Relaxed crystal structures

W2ReTcB2 (Cm), relaxed in r2SCAN:
{"group": "Cm", "cell": {"a": 7.828, "b": 4.645, "c": 5.513, "beta": 135.06}, "sites": [["W", "2a", 0.668, 0, 0.502], ["W", "2a", 0.171, 0, 0.8363], ["Re", "2a", 0.3335, 0, 0.5042], ["Tc", "2a", 0.8311, 0, 0.1612], ["B", "4b", 0.0038, 0.2437, 0.0041]]}

Nb2W (Cmme), relaxed in r2SCAN:
{"group": "Cmme", "cell": {"a": 3.235, "b": 4.587, "c": 13.908}, "sites": [["W", "4g", 0, 0.25, 0.0776], ["Nb", "4g", 0, 0.25, 0.7591], ["Nb", "4g", 0, 0.25, 0.4137]]}

Nb2W (I4/mmm), relaxed in PBEsol:
{"group": "I4/mmm", "cell": {"a": 3.214, "c": 9.753}, "sites": [["W", "2a", 0, 0, 0], ["Nb", "4e", 0, 0, 0.3373]]}
